Relaxed point defects in Zr3CoN (Cmcm)

Each is one defect in a periodic cell, named by the atoms that it adds and removes. Nearby atoms may have rearranged, and its site needn't be the most stable one. Unless it was free, the lattice is the bulk crystal's, which may come from another functional.

One N vacancy (Co12N11Zr36, net moment 8.3 μB), relaxed in r2SCAN:
59
Lattice="-9.8674 0 0 4.9337 5.6033 8.7776 0 22.4134 17.5551" pbc="T T T"
N -6.572 0 0
N -3.296 0 0
Co -8.231 2.779 2.19
Co -4.934 2.769 2.185
Co -1.636 2.779 2.19
Zr -6.585 4.125 3.819
Zr -3.282 4.125 3.819
Zr 0 4.123 3.84
Zr -4.934 4.848 6.507
Zr -1.664 4.891 6.581
Zr 1.664 4.891 6.581
Co -8.201 8.404 6.605
Co -4.934 8.38 6.62
Co -1.667 8.404 6.605
Zr -6.625 7.123 8.215
Zr -3.243 7.123 8.215
Zr 0 7.082 8.236
N -6.58 11.207 8.778
N -3.287 11.207 8.778
N 0 11.207 8.778
Zr -4.934 9.723 9.327
Zr -1.645 9.729 9.333
Zr 1.645 9.729 9.333
Zr -6.569 11.94 10.969
Zr -3.299 11.94 10.969
Zr 0 11.943 10.969
Zr -6.575 15.324 12.625
Zr -3.292 15.324 12.625
Zr 0 15.322 12.603
N 0 11.209 13.141
N -3.295 11.21 13.159
N 3.295 11.21 13.159
N -8.229 16.807 13.174
N -4.934 16.808 13.192
N -1.638 16.807 13.174
Zr -4.934 12.695 13.729
Zr -1.642 12.693 13.708
Zr 1.642 12.693 13.708
Zr -4.934 16.073 15.364
Zr -1.635 16.077 15.363
Zr 1.635 16.077 15.363
Zr -6.578 18.288 17
Zr -3.289 18.288 17
Zr 0 18.294 17.006
Zr -4.934 20.934 18.096
Zr -1.691 20.894 18.117
Zr 1.691 20.894 18.117
Co -3.267 19.612 19.728
Co 0 19.637 19.712
Co 3.267 19.612 19.728
Zr -6.598 23.126 19.752
Zr -3.269 23.126 19.752
Zr 0 23.169 19.826
Zr -4.934 23.894 22.493
Zr -1.651 23.891 22.514
Zr 1.651 23.891 22.514
Co -3.298 25.238 24.142
Co 0 25.248 24.148
Co 3.298 25.238 24.142
